Relaxed structures from a DFT study of Ru(EtCp)2 adsorbed on hydroxylated monoclinic HfO2(-111), with 2.3 terminal OH and 2.3 bridging OH per nm²

They can include metastable forms and reference structures, such as a clean host or a free molecule. Learned potentials proposed many of the starting structures, and made any amorphous part.

A slab (C14H30Hf36O78Ru), relaxed in r2SCAN+rVV10 with the first 45 atoms held:
159
Lattice="11.8704 0 0 -4.9449 11.0328 0 0 0 35" pbc="T T F"
H 5.751 0.775 5.004
H 0.148 4.439 5
H 6.411 8.122 5.001
O 6.536 0.742 5.556
O 0.933 4.409 5.553
O 7.196 8.091 5.554
H 7.313 2.317 5.789
H 1.708 5.995 5.787
H -3.897 9.674 5.787
O 7.827 3.063 6.194
O 2.221 6.74 6.193
O -3.384 10.418 6.194
O 10.59 0.437 6.717
O 4.985 4.115 6.717
O -0.62 7.793 6.717
O 4.18 0.523 6.891
O -1.425 4.201 6.891
O 4.84 7.878 6.891
O 1.743 1.992 7.309
Hf 9.5 2.307 7.263
O 8.008 5.67 7.308
Hf 3.895 5.984 7.263
O 2.403 9.348 7.307
Hf -1.71 9.662 7.263
Hf 6.26 0.164 7.485
O 8.253 0.694 7.528
Hf 3.756 2.563 7.468
Hf 0.655 3.841 7.484
O 2.648 4.372 7.528
Hf -1.849 6.241 7.467
Hf 6.92 7.519 7.484
O -2.957 8.05 7.527
Hf 4.416 9.918 7.467
Hf 0.508 0.409 7.787
Hf 6.774 4.087 7.787
Hf 1.168 7.764 7.787
O 5.817 2.115 8.188
O 0.213 5.793 8.187
O 6.478 9.47 8.187
O -0.555 2.245 8.378
O 5.71 5.923 8.378
O 0.104 9.6 8.378
O 8.502 3.201 8.729
O 2.897 6.879 8.728
O -2.708 10.556 8.728
O 3.7 2.772 9.442
O -1.905 6.441 9.434
O 4.357 10.119 9.432
O 6.609 0.153 9.788
O 1.013 3.825 9.794
O 7.272 7.502 9.784
O 0.205 0.299 9.938
O 6.469 3.977 9.941
O 0.865 7.652 9.938
Hf 5.482 1.984 10.309
Hf -0.11 5.652 10.296
Hf 6.15 9.33 10.293
Hf -0.267 2.278 10.547
Hf 0.391 9.633 10.541
O 4.221 0.413 10.62
O -1.38 4.091 10.614
Hf 5.996 5.955 10.551
O 4.883 7.768 10.615
O 9.623 1.682 10.674
Hf 8.512 3.496 10.749
O 4.021 5.357 10.685
O -1.587 9.036 10.672
Hf 2.906 7.171 10.752
Hf -2.702 10.848 10.751
Hf 8.359 0.119 10.978
Hf 2.764 3.79 11.007
Hf -2.849 7.473 10.981
O 2.427 9.15 11.348
O 1.767 1.791 11.36
O 8.036 5.472 11.352
O 7.234 1.954 11.51
O 1.635 5.626 11.512
O -3.98 9.302 11.502
O -1.052 6.685 11.844
O 5.21 10.363 11.841
O 4.548 2.998 11.882
O -0.288 2.533 12.578
O 5.99 6.226 12.581
O 0.378 9.89 12.572
O 8.807 3.526 12.917
O 3.195 7.217 12.923
O -2.417 10.86 12.912
O 2.416 3.648 13.106
O -3.176 7.338 13.078
O 3.08 11.017 13.069
Hf 1.462 1.673 13.511
Hf 7.737 5.359 13.501
Hf 2.126 9.039 13.505
O -0.014 5.069 13.738
O 5.596 1.39 13.777
Hf 7.589 1.926 13.785
Hf 1.985 5.604 13.804
Hf -1.11 6.887 13.806
O 6.25 8.75 13.75
Hf -3.626 9.279 13.798
Hf 5.149 10.572 13.803
Hf 4.482 3.208 13.874
O 0.238 0.09 14.012
Hf -1.261 3.468 14.042
O 6.517 3.773 14.016
Hf 4.995 7.151 14.046
O 0.901 7.449 14.008
Hf -0.607 10.813 14.032
O 9.659 1.569 14.404
O 4.057 5.257 14.366
O -1.553 8.921 14.415
O 3.242 1.62 14.559
O -2.343 5.345 14.573
O 3.916 9.042 14.56
O 0.413 2.711 15.104
O 6.718 6.405 15.084
O 1.069 10.056 15.1
H 0.931 3.47 15.491
H 7.233 7.167 15.471
H 1.6 10.803 15.489
O 7.336 1.278 15.713
O 1.698 5.007 15.725
O 7.967 8.682 15.736
H 8.149 1.261 16.225
H 5.482 2.311 16.259
H 2.47 4.887 16.289
H -3.094 8.63 16.251
H 6.086 4.922 16.596
H 4.938 7.352 16.615
H 3.159 7.127 16.697
C 4.874 3.04 16.787
H 8.133 3.562 17.021
C 5.259 4.399 17.05
H 9.772 4.174 17.324
C 4.056 7.375 17.269
H 3.145 1.83 17.557
C 3.691 2.761 17.551
H 3.958 8.404 17.615
C 8.966 3.556 17.728
H 9.343 2.533 17.808
C 4.309 4.968 17.957
C 3.344 3.947 18.264
C 4.281 6.393 18.42
H 7.449 1.301 18.805
Ru 5.332 3.284 18.893
H 2.491 4.071 18.915
H 5.223 6.642 18.916
H 8.258 5.147 18.996
C 8.52 4.089 19.086
H 3.492 6.51 19.168
C 6.978 1.994 19.486
C 7.356 3.362 19.689
H 9.363 4.042 19.785
C 5.847 1.704 20.31
H 5.336 0.756 20.372
C 6.441 3.909 20.648
C 5.514 2.891 21.03
H 6.459 4.923 21.018
H 4.708 2.998 21.739

A slab (C14H30Hf36O78Ru), relaxed in r2SCAN+rVV10 with the first 45 atoms held:
159
Lattice="11.8704 0 0 -4.9449 11.0328 0 0 0 35" pbc="T T F"
H 5.751 0.775 5.004
H 0.148 4.439 5
H 6.411 8.122 5.001
O 6.536 0.742 5.556
O 0.933 4.409 5.553
O 7.196 8.091 5.554
H 7.313 2.317 5.789
H 1.708 5.995 5.787
H -3.897 9.674 5.787
O 7.827 3.063 6.194
O 2.221 6.74 6.193
O -3.384 10.418 6.194
O 10.59 0.437 6.717
O 4.985 4.115 6.717
O -0.62 7.793 6.717
O 4.18 0.523 6.891
O -1.425 4.201 6.891
O 4.84 7.878 6.891
O 1.743 1.992 7.309
Hf 9.5 2.307 7.263
O 8.008 5.67 7.308
Hf 3.895 5.984 7.263
O 2.403 9.348 7.307
Hf -1.71 9.662 7.263
Hf 6.26 0.164 7.485
O 8.253 0.694 7.528
Hf 3.756 2.563 7.468
Hf 0.655 3.841 7.484
O 2.648 4.372 7.528
Hf -1.849 6.241 7.467
Hf 6.92 7.519 7.484
O -2.957 8.05 7.527
Hf 4.416 9.918 7.467
Hf 0.508 0.409 7.787
Hf 6.774 4.087 7.787
Hf 1.168 7.764 7.787
O 5.817 2.115 8.188
O 0.213 5.793 8.187
O 6.478 9.47 8.187
O -0.555 2.245 8.378
O 5.71 5.923 8.378
O 0.104 9.6 8.378
O 8.502 3.201 8.729
O 2.897 6.879 8.728
O -2.708 10.556 8.728
O 3.702 2.774 9.442
O -1.907 6.442 9.432
O 4.359 10.12 9.433
O 6.611 0.155 9.789
O 1.013 3.823 9.794
O 7.273 7.502 9.783
O 0.206 0.3 9.938
O 6.47 3.975 9.942
O 0.864 7.654 9.938
Hf 5.483 1.984 10.31
Hf -0.111 5.652 10.295
Hf 6.152 9.331 10.294
Hf -0.266 2.277 10.546
Hf 5.997 5.954 10.547
Hf 0.391 9.635 10.546
O 4.221 0.415 10.613
O -1.38 4.09 10.615
O 4.885 7.768 10.615
O 9.623 1.682 10.674
O 4.023 5.357 10.684
Hf 2.906 7.173 10.749
O -1.585 9.037 10.676
Hf 8.512 3.495 10.751
Hf -2.699 10.848 10.753
Hf 8.36 0.118 10.98
Hf 2.765 3.791 11.006
Hf -2.85 7.474 10.98
O 2.427 9.152 11.346
O 1.772 1.792 11.361
O 8.035 5.471 11.353
O 7.234 1.95 11.516
O 1.636 5.628 11.503
O -3.976 9.303 11.502
O -1.059 6.686 11.837
O 5.213 10.362 11.843
O 4.549 2.995 11.886
O -0.284 2.526 12.575
O 5.989 6.219 12.577
O 0.383 9.913 12.576
O 8.808 3.527 12.917
O 3.198 7.214 12.915
O -2.409 10.865 12.92
O 2.42 3.656 13.106
O -3.182 7.334 13.08
O 3.088 11.013 13.074
Hf 1.467 1.675 13.508
Hf 7.735 5.361 13.503
Hf 2.131 9.039 13.501
O -0.02 5.067 13.71
O 6.256 8.75 13.741
O 5.599 1.393 13.806
Hf 7.592 1.923 13.789
Hf 1.98 5.616 13.791
Hf -1.115 6.884 13.8
Hf -3.621 9.279 13.803
Hf 5.156 10.565 13.806
Hf 4.486 3.219 13.877
O 0.242 0.094 14.014
Hf -1.259 3.47 14.031
O 6.517 3.772 13.999
Hf 5.001 7.147 14.037
O 0.892 7.457 13.974
Hf -0.603 10.813 14.055
O 9.667 1.571 14.403
O 4.048 5.265 14.392
O -1.546 8.91 14.4
O 3.245 1.633 14.563
O -2.346 5.341 14.578
O 3.924 9.023 14.572
O 0.422 2.729 15.103
O 6.685 6.4 15.095
O 1.094 10.046 15.093
H 0.921 3.506 15.474
H 7.202 7.15 15.494
H 1.626 10.795 15.479
O 7.364 1.248 15.717
O 1.647 5.09 15.716
O 7.97 8.695 15.738
H 8.194 1.191 16.2
H 5.426 2.232 16.233
H 7.561 4.419 16.349
H 2.43 5.023 16.273
H -3.105 8.66 16.276
H 2.797 2.702 16.84
C 5.017 3.058 16.805
H -0.94 9.613 16.816
H 3.81 0.359 16.893
C 3.646 3.271 17.185
C 7.325 4.149 17.382
C 5.837 4.018 17.495
C -1.058 10.469 17.484
H 7.779 3.171 17.558
H 1.051 10.649 17.863
H -2.007 10.36 18.013
C 3.618 4.381 18.09
H 7.542 6.187 18.084
H 9.013 5.222 18.199
C 4.961 4.835 18.273
C 7.928 5.191 18.312
C 0.128 10.552 18.44
H 2.736 4.797 18.554
Ru 4.78 2.746 18.937
H 5.263 5.655 18.906
H 0.207 9.606 18.989
C 4.999 0.643 19.426
H 7.701 4.968 19.357
H 7.149 1.219 19.665
H 2.814 0.824 19.899
C 6.118 1.372 19.95
C 3.826 1.154 20.072
C 5.638 2.324 20.899
C 4.218 2.191 20.973
H 6.239 3.021 21.462
H 3.557 2.77 21.598

A slab (C14H30Hf36O78Ru), relaxed in r2SCAN+rVV10 with the first 45 atoms held:
159
Lattice="11.8704 0 0 -4.9449 11.0328 0 0 0 35" pbc="T T F"
H 5.751 0.775 5.004
H 0.148 4.439 5
H 6.411 8.122 5.001
O 6.536 0.742 5.556
O 0.933 4.409 5.553
O 7.196 8.091 5.554
H 7.313 2.317 5.789
H 1.708 5.995 5.787
H -3.897 9.674 5.787
O 7.827 3.063 6.194
O 2.221 6.74 6.193
O -3.384 10.418 6.194
O 10.59 0.437 6.717
O 4.985 4.115 6.717
O -0.62 7.793 6.717
O 4.18 0.523 6.891
O -1.425 4.201 6.891
O 4.84 7.878 6.891
O 1.743 1.992 7.309
Hf 9.5 2.307 7.263
O 8.008 5.67 7.308
Hf 3.895 5.984 7.263
O 2.403 9.348 7.307
Hf -1.71 9.662 7.263
Hf 6.26 0.164 7.485
O 8.253 0.694 7.528
Hf 3.756 2.563 7.468
Hf 0.655 3.841 7.484
O 2.648 4.372 7.528
Hf -1.849 6.241 7.467
Hf 6.92 7.519 7.484
O -2.957 8.05 7.527
Hf 4.416 9.918 7.467
Hf 0.508 0.409 7.787
Hf 6.774 4.087 7.787
Hf 1.168 7.764 7.787
O 5.817 2.115 8.188
O 0.213 5.793 8.187
O 6.478 9.47 8.187
O -0.555 2.245 8.378
O 5.71 5.923 8.378
O 0.104 9.6 8.378
O 8.502 3.201 8.729
O 2.897 6.879 8.728
O -2.708 10.556 8.728
O 3.696 2.764 9.434
O -1.906 6.442 9.435
O 4.359 10.119 9.434
O 6.613 0.146 9.787
O 1.008 3.826 9.789
O 7.272 7.505 9.79
O 0.203 0.296 9.936
O 6.469 3.981 9.941
O 0.867 7.653 9.939
Hf 5.491 1.977 10.294
Hf -0.113 5.654 10.295
Hf 6.151 9.333 10.295
Hf -0.269 2.274 10.545
Hf 0.392 9.63 10.545
O 4.225 0.41 10.617
O -1.378 4.091 10.623
Hf 5.994 5.96 10.57
O 4.883 7.769 10.617
O 9.624 1.682 10.672
Hf 8.509 3.498 10.749
O 4.02 5.357 10.685
O -1.586 9.035 10.674
Hf 2.912 7.172 10.754
Hf -2.699 10.848 10.75
Hf 8.361 0.122 10.983
Hf 2.755 3.79 10.984
Hf -2.851 7.474 10.985
O 1.767 1.786 11.352
O 8.034 5.476 11.353
O 2.431 9.146 11.357
O 7.234 1.958 11.497
O 1.636 5.63 11.511
O -3.977 9.306 11.511
O 4.544 2.997 11.842
O -1.05 6.688 11.842
O 5.217 10.362 11.848
O -0.286 2.515 12.577
O 5.986 6.24 12.602
O 0.378 9.883 12.576
O 8.801 3.524 12.916
O 3.209 7.205 12.946
O -2.405 10.873 12.921
O 8.022 0.002 13.067
O 2.406 3.636 13.075
O -3.171 7.339 13.083
Hf 1.47 1.676 13.512
Hf 7.729 5.358 13.501
Hf 2.13 9.038 13.504
O 5.597 1.379 13.74
O -0.005 5.062 13.726
Hf 7.586 1.931 13.8
Hf 4.489 3.198 13.804
Hf 1.997 5.591 13.788
Hf -1.103 6.881 13.804
O 6.265 8.752 13.8
Hf -3.612 9.279 13.806
Hf 5.158 10.592 13.809
O 0.253 0.091 14.02
Hf -1.26 3.469 14.027
O 6.503 3.767 13.997
O 0.911 7.439 14.018
Hf -0.599 10.818 14.036
Hf 4.998 7.182 14.109
O 4.059 5.196 14.339
O 9.651 1.579 14.409
O -1.535 8.918 14.411
O 3.922 9.08 14.514
O 3.259 1.651 14.582
O -2.335 5.339 14.567
O 0.408 2.707 15.101
O 6.738 6.366 15.091
O 1.078 10.065 15.107
H 0.927 3.466 15.485
H 7.263 7.105 15.486
H 1.597 10.815 15.498
O 7.29 1.357 15.744
O 1.693 4.978 15.72
O -3.836 8.692 15.757
H -2.99 8.637 16.211
H 8.088 1.321 16.277
H 2.452 4.91 16.307
H 4.466 6.097 16.268
H 9.926 0.412 16.747
C 4.263 7.075 16.689
H 2.011 7.205 16.654
H 6.52 10.571 16.833
H 4.468 4.184 16.909
C 2.956 7.617 16.974
H 5.092 2.581 17.302
H 6.311 7.832 17.261
C 5.239 7.938 17.303
C 10.719 0.078 17.424
C 4.514 3.422 17.692
C 3.147 8.809 17.722
H 11.197 0.973 17.825
H 3.498 3.07 17.886
C 4.546 9.014 17.93
H 2.36 9.463 18.07
C 5.21 10.211 18.527
H 6.189 4.322 18.699
Ru 3.955 7.061 18.811
C 5.179 3.983 18.945
H 4.495 10.761 19.146
H 2.277 4.724 19.25
H 6.023 9.893 19.185
C 4.458 5.104 19.633
H 5.302 3.168 19.67
C 3.042 5.319 19.727
C 5.087 6.124 20.418
H 6.153 6.238 20.547
C 2.809 6.461 20.556
H 1.845 6.87 20.815
C 4.078 6.959 20.984
H 4.243 7.813 21.623

A slab (C14H30Hf36O78Ru), relaxed in r2SCAN+rVV10 with the first 45 atoms held:
159
Lattice="11.8704 0 0 -4.9449 11.0328 0 0 0 35" pbc="T T F"
H 5.751 0.775 5.004
H 0.148 4.439 5
H 6.411 8.122 5.001
O 6.536 0.742 5.556
O 0.933 4.409 5.553
O 7.196 8.091 5.554
H 7.313 2.317 5.789
H 1.708 5.995 5.787
H -3.897 9.674 5.787
O 7.827 3.063 6.194
O 2.221 6.74 6.193
O -3.384 10.418 6.194
O 10.59 0.437 6.717
O 4.985 4.115 6.717
O -0.62 7.793 6.717
O 4.18 0.523 6.891
O -1.425 4.201 6.891
O 4.84 7.878 6.891
O 1.743 1.992 7.309
Hf 9.5 2.307 7.263
O 8.008 5.67 7.308
Hf 3.895 5.984 7.263
O 2.403 9.348 7.307
Hf -1.71 9.662 7.263
Hf 6.26 0.164 7.485
O 8.253 0.694 7.528
Hf 3.756 2.563 7.468
Hf 0.655 3.841 7.484
O 2.648 4.372 7.528
Hf -1.849 6.241 7.467
Hf 6.92 7.519 7.484
O -2.957 8.05 7.527
Hf 4.416 9.918 7.467
Hf 0.508 0.409 7.787
Hf 6.774 4.087 7.787
Hf 1.168 7.764 7.787
O 5.817 2.115 8.188
O 0.213 5.793 8.187
O 6.478 9.47 8.187
O -0.555 2.245 8.378
O 5.71 5.923 8.378
O 0.104 9.6 8.378
O 8.502 3.201 8.729
O 2.897 6.879 8.728
O -2.708 10.556 8.728
O 3.701 2.765 9.434
O -1.907 6.444 9.433
O 4.36 10.125 9.439
O 6.617 0.147 9.792
O 1.008 3.826 9.784
O 7.271 7.507 9.788
O 0.204 0.297 9.941
O 6.471 3.976 9.939
O 0.865 7.655 9.938
Hf 5.494 1.975 10.297
Hf -0.115 5.654 10.294
Hf 6.146 9.337 10.305
Hf -0.269 2.277 10.546
Hf 5.998 5.955 10.544
Hf 0.393 9.633 10.549
O 4.226 0.413 10.614
O -1.382 4.091 10.613
O 4.883 7.769 10.62
O 9.627 1.68 10.685
O 4.02 5.36 10.674
O -1.586 9.035 10.676
Hf -2.697 10.848 10.75
Hf 8.511 3.495 10.753
Hf 2.904 7.173 10.752
Hf 8.366 0.114 11.001
Hf 2.757 3.798 10.98
Hf -2.851 7.472 10.983
O 1.774 1.794 11.347
O 8.032 5.473 11.351
O 2.427 9.146 11.359
O 7.24 1.95 11.51
O 1.628 5.628 11.502
O -3.975 9.305 11.511
O 4.554 3.01 11.842
O -1.055 6.683 11.846
O 5.207 10.35 11.872
O -0.268 2.554 12.572
O 5.985 6.214 12.577
O 0.374 9.888 12.58
O 8.801 3.542 12.922
O 3.192 7.19 12.917
O -2.398 10.88 12.918
O 2.429 3.664 13.075
O -3.183 7.334 13.078
O 3.075 11.003 13.097
Hf 1.477 1.684 13.493
Hf 7.734 5.36 13.512
Hf 2.124 9.032 13.515
O 5.591 1.391 13.737
O -0.011 5.071 13.746
Hf 7.591 1.926 13.804
Hf 4.496 3.212 13.805
Hf 1.982 5.602 13.8
Hf -1.113 6.89 13.809
O 6.258 8.746 13.778
Hf -3.618 9.28 13.792
Hf 5.145 10.562 13.852
O 0.253 0.095 13.991
Hf -1.263 3.472 14.037
O 6.508 3.771 14.009
Hf 5 7.14 14.038
O 0.9 7.445 14.014
Hf -0.599 10.823 14.045
O 9.666 1.575 14.344
O 4.054 5.245 14.416
O -1.548 8.921 14.403
O 3.261 1.676 14.566
O -2.344 5.35 14.578
O 3.909 8.993 14.567
O 0.439 2.715 15.084
O 6.677 6.381 15.104
O 1.076 10.067 15.103
H 0.955 3.471 15.479
H 7.208 7.129 15.492
H 1.595 10.824 15.493
O 7.309 1.319 15.72
O 1.701 4.992 15.733
O -3.874 8.646 15.722
H -0.212 0.843 16.225
H -3.063 8.607 16.235
H 8.071 1.202 16.299
H 2.507 4.948 16.255
H 9.435 3.182 16.609
H 6.049 9.309 16.754
C 10.854 0.507 16.857
H -2.972 10.84 16.881
H 3.643 0.423 16.956
C 5.529 10.182 17.125
H -0.848 3.215 17.381
C 9.992 2.876 17.516
C -2.121 11.028 17.541
C 9.984 1.38 17.592
H -1.777 10.072 17.941
C 4.426 10.212 18.034
H 2.141 1.922 18.217
C 9.067 0.546 18.322
H 3.908 9.352 18.431
H 9.431 4.656 18.609
C 2.43 0.961 18.653
C 9.353 3.573 18.708
H 8.294 3.324 18.791
Ru 11.111 0.123 18.963
H 8.279 0.891 18.973
H 3.307 1.159 19.282
H -3.527 9.272 19.399
C 1.316 0.477 19.531
H 9.847 3.27 19.634
C -3.98 10.152 19.83
C 0.456 1.313 20.315
H 0.475 2.393 20.32
C 6.827 10.155 20.784
C 11.456 0.482 21.085
H 6.348 9.283 21.201
H 10.698 0.819 21.775

The free adsorbate (C14H18Ru), relaxed in r2SCAN+rVV10:
33
C14H18Ru
Ru -0.397 -0.784 0.303
C -2.352 -0.109 -0.377
C -1.38 0.906 -0.654
C -1.421 2.323 -0.184
C -2.22 3.218 -1.133
C -0.424 0.339 -1.559
C -0.797 -1.014 -1.825
C -1.993 -1.291 -1.094
H -3.21 0.006 0.269
H -1.86 2.359 0.817
H -0.399 2.702 -0.091
H -3.25 2.868 -1.221
H -1.782 3.211 -2.133
H -2.241 4.25 -0.778
H 0.43 0.858 -1.969
H -0.274 -1.704 -2.47
H -2.529 -2.227 -1.086
C 1.138 -2.153 1.025
C 1.59 -0.806 1.206
C 2.836 -0.189 0.651
C 3.269 -0.761 -0.692
C 0.666 -0.168 2.096
C -0.346 -1.11 2.455
C -0.054 -2.34 1.791
H 1.613 -2.902 0.411
H 2.679 0.89 0.564
H 3.647 -0.32 1.379
H 2.467 -0.665 -1.425
H 3.519 -1.82 -0.61
H 4.151 -0.243 -1.07
H 0.732 0.855 2.436
H -1.181 -0.927 3.114
H -0.629 -3.25 1.858
